Relaxed crystal structures

CaY5 (Cm), relaxed in LDA:
{"group": "Cm", "cell": {"a": 12.819, "b": 3.546, "c": 8.334, "beta": 103.5}, "sites": [["Ca", "2a", 0, 0, 0], ["Y", "2a", 0.0557, 0, 0.607], ["Y", "2a", 0.3291, 0, 0.6624], ["Y", "2a", 0.3833, 0, 0.2851], ["Y", "2a", 0.6685, 0, 0.3387], ["Y", "2a", 0.7254, 0, 0.9414]]}
